Relaxed structures: Pm-3m ErMg(100) on Pnma NiSi(001)

6 cells of ErMg(100) on 5 of NiSi(001), with [012] along [120]; the film is strained by +1.6% and −0.7% in the plane and −0.4% along its normal. The learned potential PET-MAD placed the film on the substrate, for up to three pairs of terminations. DFT then relaxed up to 6 Å on each side of the interface, with the rest of the substrate held and the rest of the film rigid, and the same atoms of each slab alone.

The interface (24 Er, 24 Mg, 50 Ni and 50 Si atoms), relaxed in r2SCAN+rVV10:
148
Lattice="-6.657 5.109 0 -3.3285 -10.218 0 0 0 40.96" pbc="T T F"
Si -4.159 -9.282 6.566
Si -7.488 -4.173 6.566
Si -4.159 -4.173 6.566
Si -7.488 0.936 6.566
Si -4.159 0.936 6.566
Ni -5.825 -7.796 6.983
Ni -9.154 -2.687 6.983
Ni -5.825 -2.687 6.983
Ni -2.497 -2.687 6.983
Ni -5.825 2.421 6.983
Ni -9.153 -5.196 7.645
Ni -5.824 -5.196 7.645
Ni -2.496 -5.196 7.645
Ni -5.824 -0.087 7.645
Ni -2.496 -0.087 7.645
Si -7.489 -6.755 8.12
Si -4.161 -6.755 8.12
Si -7.489 -1.646 8.12
Si -4.161 -1.646 8.12
Si -0.832 -1.646 8.12
Si -9.153 -3.497 9.137
Si -5.825 -3.497 9.137
Si -2.496 -3.497 9.137
Si -5.825 1.612 9.137
Si -2.496 1.612 9.137
Ni -7.49 -5.085 9.693
Ni -4.161 -5.085 9.693
Ni -7.49 0.024 9.693
Ni -4.161 0.024 9.693
Ni -0.833 0.024 9.693
Ni -4.161 -7.619 10.353
Ni -7.489 -2.51 10.353
Ni -4.161 -2.51 10.353
Ni -0.832 -2.51 10.353
Ni -4.161 2.599 10.353
Si -5.824 -6.025 10.95
Si -2.496 -6.025 10.95
Si -5.824 -0.916 10.95
Si -2.496 -0.916 10.95
Si -5.824 4.193 10.95
Si -4.161 -9.304 11.865
Si -7.489 -4.195 11.865
Si -4.161 -4.195 11.865
Si -7.489 0.914 11.865
Si -4.161 0.914 11.865
Ni -5.825 -7.705 12.453
Ni -9.153 -2.595 12.453
Ni -5.825 -2.595 12.453
Ni -2.496 -2.595 12.453
Ni -5.825 2.513 12.453
Ni -9.153 -5.15 13.136
Ni -5.825 -5.15 13.136
Ni -2.496 -5.15 13.136
Ni -5.825 -0.041 13.136
Ni -2.496 -0.041 13.136
Si -7.489 -6.749 13.724
Si -4.161 -6.749 13.724
Si -7.489 -1.64 13.724
Si -4.161 -1.64 13.724
Si -0.832 -1.64 13.724
Si -9.146 -3.47 14.626
Si -5.814 -3.454 14.646
Si -5.836 1.626 14.638
Si -2.476 -3.478 14.66
Si -2.496 1.62 14.695
Ni -7.508 -5.063 15.154
Ni -4.17 -5.051 15.229
Ni -7.443 0.025 15.296
Ni -4.172 0.012 15.28
Ni -0.806 0.022 15.278
Ni -4.103 -7.651 15.878
Ni -7.491 -2.462 15.898
Ni -4.133 -2.517 15.941
Ni -0.828 -2.543 15.921
Ni -4.227 2.57 15.905
Si -5.845 -6.087 16.409
Si -2.53 -5.997 16.505
Si -2.459 -0.955 16.546
Si -5.782 -0.944 16.64
Si -5.815 4.16 16.591
Si -7.467 -4.177 17.258
Si -4.214 -4.123 17.515
Si -7.478 0.833 17.538
Si -4.267 1.019 17.535
Si -4.07 -9.31 17.58
Ni -5.803 -7.814 17.813
Ni -2.505 -7.678 17.997
Ni -5.921 -2.63 18.171
Ni -2.245 -2.563 18.173
Ni -6.103 2.524 18.159
Ni -5.991 -5.273 18.525
Ni -2.556 -0.02 18.629
Ni -2.638 -5.202 18.658
Ni -8.844 -5.094 18.689
Ni -5.697 -0.086 18.851
Si -4.396 -6.764 19.163
Si -4.075 -1.764 19.219
Si -7.658 -1.405 19.356
Si -0.602 -1.076 19.605
Si -7.169 -3.957 19.905
Er -4.134 3.002 19.987
Er -7.558 1.333 20.529
Er -4.368 -4.414 20.646
Er -3.09 -8.549 20.83
Er -2.811 -0.25 21.224
Er -5.96 -1.742 21.385
Mg -6.746 3.974 22.611
Mg -5.391 -7.429 22.695
Mg -7.006 -4.458 22.702
Mg -2.06 -5.936 22.815
Mg -5.232 1.049 22.86
Mg -3.404 -2.674 23.062
Er -2.802 -8.555 24.613
Er -4.481 -5.125 24.721
Er -6.074 -1.707 24.731
Er -2.692 0.022 24.678
Er -7.682 1.632 24.741
Er -7.749 -6.81 24.785
Mg -5.244 -7.679 26.567
Mg -6.908 -4.274 26.567
Mg -3.58 -2.571 26.567
Mg -8.572 -0.868 26.567
Mg -5.244 0.835 26.567
Mg -6.908 4.241 26.567
Er -7.74 -6.828 28.434
Er -4.412 -5.125 28.434
Er -9.405 -3.422 28.434
Er -6.076 -1.719 28.434
Er -2.748 -0.016 28.434
Er -7.74 1.687 28.434
Mg -5.242 -7.68 30.323
Mg -6.906 -4.274 30.323
Mg -3.578 -2.571 30.323
Mg -8.57 -0.868 30.323
Mg -5.242 0.835 30.323
Mg -6.906 4.241 30.323
Er -7.74 -6.83 32.252
Er -4.412 -5.127 32.252
Er -9.404 -3.424 32.252
Er -6.076 -1.721 32.252
Er -2.747 -0.018 32.252
Er -7.74 1.685 32.252
Mg -5.242 -7.682 34.225
Mg -6.906 -4.276 34.225
Mg -3.577 -2.573 34.225
Mg -8.57 -0.87 34.225
Mg -5.242 0.833 34.225
Mg -6.906 4.239 34.225

The strained slab of Pm-3m ErMg(100) alone (24 Er and 24 Mg atoms), relaxed in r2SCAN+rVV10:
48
Lattice="-6.657 5.109 0 -3.3285 -10.218 0 0 0 26.88" pbc="T T F"
Er -4.424 -5.131 6.957
Er -9.417 -3.428 6.957
Er -6.089 -1.725 6.957
Er -2.76 -0.022 6.957
Er -7.753 1.681 6.957
Er -4.424 3.384 6.957
Mg -5.257 -7.685 8.734
Mg -6.921 -4.279 8.734
Mg -3.592 -2.576 8.734
Mg -8.585 -0.873 8.734
Mg -5.257 0.83 8.734
Mg -6.921 4.236 8.734
Er -4.425 -5.131 10.579
Er -9.417 -3.428 10.579
Er -6.089 -1.725 10.579
Er -2.76 -0.022 10.579
Er -7.753 1.681 10.579
Er -4.425 3.384 10.579
Mg -5.257 -7.685 12.461
Mg -6.921 -4.279 12.461
Mg -3.593 -2.576 12.461
Mg -8.585 -0.873 12.461
Mg -5.257 0.83 12.461
Mg -6.921 4.236 12.461
Er -4.425 -5.131 14.328
Er -9.417 -3.428 14.328
Er -6.089 -1.725 14.328
Er -2.76 -0.022 14.328
Er -7.753 1.681 14.328
Er -4.425 3.384 14.328
Mg -5.255 -7.686 16.217
Mg -6.919 -4.28 16.217
Mg -3.59 -2.577 16.217
Mg -8.583 -0.874 16.217
Mg -5.255 0.829 16.217
Mg -6.919 4.235 16.217
Er -4.424 -5.133 18.145
Er -9.417 -3.43 18.145
Er -6.089 -1.727 18.145
Er -2.76 -0.024 18.145
Er -7.753 1.679 18.145
Er -4.424 3.382 18.145
Mg -5.254 -7.688 20.119
Mg -6.919 -4.282 20.119
Mg -3.59 -2.579 20.119
Mg -8.583 -0.876 20.119
Mg -5.254 0.827 20.119
Mg -6.919 4.233 20.119

The interface (24 Er, 24 Mg, 50 Ni and 50 Si atoms), relaxed in r2SCAN+rVV10:
148
Lattice="-6.657 5.109 0 -3.3285 -10.218 0 0 0 40.96" pbc="T T F"
Si -4.159 -9.282 6.811
Si -7.488 -4.173 6.811
Si -4.159 -4.173 6.811
Si -7.488 0.936 6.811
Si -4.159 0.936 6.811
Ni -5.825 -7.796 7.228
Ni -9.154 -2.687 7.228
Ni -5.825 -2.687 7.228
Ni -2.497 -2.687 7.228
Ni -5.825 2.421 7.228
Ni -9.153 -5.196 7.891
Ni -5.824 -5.196 7.891
Ni -2.496 -5.196 7.891
Ni -5.824 -0.087 7.891
Ni -2.496 -0.087 7.891
Si -7.489 -6.755 8.366
Si -4.161 -6.755 8.366
Si -7.489 -1.646 8.366
Si -4.161 -1.646 8.366
Si -0.832 -1.646 8.366
Si -9.153 -3.497 9.383
Si -5.825 -3.497 9.383
Si -2.496 -3.497 9.383
Si -5.825 1.612 9.383
Si -2.496 1.612 9.383
Ni -7.49 -5.085 9.938
Ni -4.161 -5.085 9.938
Ni -7.49 0.024 9.938
Ni -4.161 0.024 9.938
Ni -0.833 0.024 9.938
Ni -4.161 -7.619 10.599
Ni -7.489 -2.51 10.599
Ni -4.161 -2.51 10.599
Ni -0.832 -2.51 10.599
Ni -4.161 2.599 10.599
Si -5.824 -6.025 11.195
Si -2.496 -6.025 11.195
Si -5.824 -0.916 11.195
Si -2.496 -0.916 11.195
Si -5.824 4.193 11.195
Si -4.161 -9.304 12.11
Si -7.489 -4.195 12.11
Si -4.161 -4.195 12.11
Si -7.489 0.914 12.11
Si -4.161 0.914 12.11
Ni -5.825 -7.705 12.699
Ni -9.153 -2.595 12.699
Ni -5.825 -2.595 12.699
Ni -2.496 -2.595 12.699
Ni -5.825 2.513 12.699
Ni -9.153 -5.15 13.381
Ni -5.825 -5.15 13.381
Ni -2.496 -5.15 13.381
Ni -5.825 -0.041 13.381
Ni -2.496 -0.041 13.381
Si -7.489 -6.749 13.97
Si -4.161 -6.749 13.97
Si -7.489 -1.64 13.97
Si -4.161 -1.64 13.97
Si -0.832 -1.64 13.97
Si -9.153 -3.459 14.892
Si -5.838 -3.478 14.891
Si -2.486 -3.463 14.896
Si -5.82 1.621 14.891
Si -2.489 1.629 14.891
Ni -7.523 -5.072 15.497
Ni -4.161 -5.067 15.468
Ni -7.507 0.033 15.505
Ni -4.131 0.026 15.487
Ni -0.791 0.036 15.505
Ni -4.172 -7.616 16.143
Ni -4.172 -2.498 16.14
Ni -4.175 2.568 16.146
Ni -7.478 -2.512 16.175
Ni -7.452 2.581 16.169
Si -5.851 -6.045 16.744
Si -2.518 -6.058 16.762
Si -5.821 -0.911 16.77
Si -2.441 -0.948 16.767
Si -5.813 4.151 16.83
Si -4.194 -4.142 17.629
Si -7.502 -4.204 17.709
Si -4.102 0.839 17.674
Si -7.508 0.925 17.727
Si -4.163 -9.145 17.756
Ni -6.045 -7.703 18.291
Ni -5.833 -2.585 18.33
Ni -2.466 -2.606 18.296
Ni -9.116 -2.582 18.354
Ni -5.619 2.528 18.442
Ni -5.762 -5.175 18.889
Ni -2.7 -5.219 18.889
Ni -2.302 -0.081 18.939
Ni -5.783 -0.023 18.89
Ni -9.233 -5.146 18.956
Si -7.477 -1.361 19.395
Si -4.082 -1.392 19.438
Si -4.373 -6.825 19.525
Si -0.745 -1.572 19.592
Si -7.462 -6.439 19.744
Mg -7.474 -3.843 20.444
Mg -4.212 -3.839 20.488
Mg -7.581 1.077 20.482
Mg -3.934 1.197 20.527
Er -4.04 -9.148 21.212
Mg -2.57 -6.443 21.285
Mg -2.52 -1.491 21.642
Er -5.729 -1.283 21.701
Er -5.872 3.15 21.997
Er -5.831 -6.013 22.183
Er -2.465 -4.316 23.261
Er -7.798 -2.856 23.388
Mg -3.468 1.437 24.064
Mg -3.736 -6.994 24.519
Mg -1.635 -1.599 24.53
Mg -8.489 -5.428 24.642
Mg -5.079 -3.481 24.621
Mg -6.521 -0.045 24.583
Er -4.264 -9.479 26.531
Er -5.928 -6.073 26.531
Er -2.599 -4.37 26.531
Er -7.592 -2.667 26.531
Er -4.264 -0.964 26.531
Er -5.928 2.442 26.531
Mg -3.431 -6.924 28.398
Mg -8.424 -5.221 28.398
Mg -5.096 -3.518 28.398
Mg -1.767 -1.815 28.398
Mg -6.76 -0.112 28.398
Mg -3.431 1.591 28.398
Er -4.268 -9.479 30.323
Er -5.932 -6.073 30.323
Er -2.603 -4.37 30.323
Er -7.596 -2.667 30.323
Er -4.268 -0.964 30.323
Er -5.932 2.442 30.323
Mg -3.43 -6.922 32.238
Mg -8.422 -5.219 32.238
Mg -5.094 -3.516 32.238
Mg -1.766 -1.813 32.238
Mg -6.758 -0.11 32.238
Mg -3.43 1.593 32.238
Er -4.263 -9.481 34.096
Er -5.927 -6.075 34.096
Er -2.599 -4.372 34.096
Er -7.591 -2.669 34.096
Er -4.263 -0.966 34.096
Er -5.927 2.44 34.096

The strained slab of Pm-3m ErMg(100) alone (24 Er and 24 Mg atoms), relaxed in r2SCAN+rVV10:
48
Lattice="-6.657 5.109 0 -3.3285 -10.218 0 0 0 26.88" pbc="T T F"
Mg -3.465 -6.914 6.858
Mg -8.456 -5.216 6.859
Mg -5.126 -3.506 6.859
Mg -1.8 -1.806 6.859
Mg -6.788 -0.101 6.86
Mg -3.467 1.599 6.861
Er -4.295 -9.469 8.843
Er -5.96 -6.062 8.843
Er -2.632 -4.36 8.844
Er -7.625 -2.658 8.842
Er -4.296 -0.955 8.844
Er -5.961 2.453 8.845
Mg -3.464 -6.915 10.717
Mg -8.457 -5.211 10.717
Mg -5.129 -3.508 10.717
Mg -1.8 -1.805 10.718
Mg -6.793 -0.103 10.717
Mg -3.464 1.601 10.716
Er -4.297 -9.469 12.562
Er -5.961 -6.063 12.562
Er -2.632 -4.36 12.562
Er -7.625 -2.657 12.562
Er -4.297 -0.954 12.562
Er -5.961 2.452 12.562
Mg -3.465 -6.914 14.429
Mg -8.457 -5.211 14.429
Mg -5.129 -3.508 14.429
Mg -1.8 -1.806 14.429
Mg -6.793 -0.103 14.429
Mg -3.465 1.601 14.429
Er -4.301 -9.469 16.354
Er -5.965 -6.063 16.354
Er -2.636 -4.361 16.354
Er -7.629 -2.657 16.354
Er -4.301 -0.954 16.354
Er -5.965 2.452 16.354
Mg -3.463 -6.912 18.269
Mg -8.456 -5.209 18.269
Mg -5.127 -3.506 18.269
Mg -1.799 -1.803 18.269
Mg -6.792 -0.1 18.269
Mg -3.463 1.603 18.269
Er -4.296 -9.471 20.127
Er -5.96 -6.065 20.127
Er -2.632 -4.362 20.127
Er -7.625 -2.659 20.127
Er -4.296 -0.956 20.127
Er -5.96 2.45 20.127
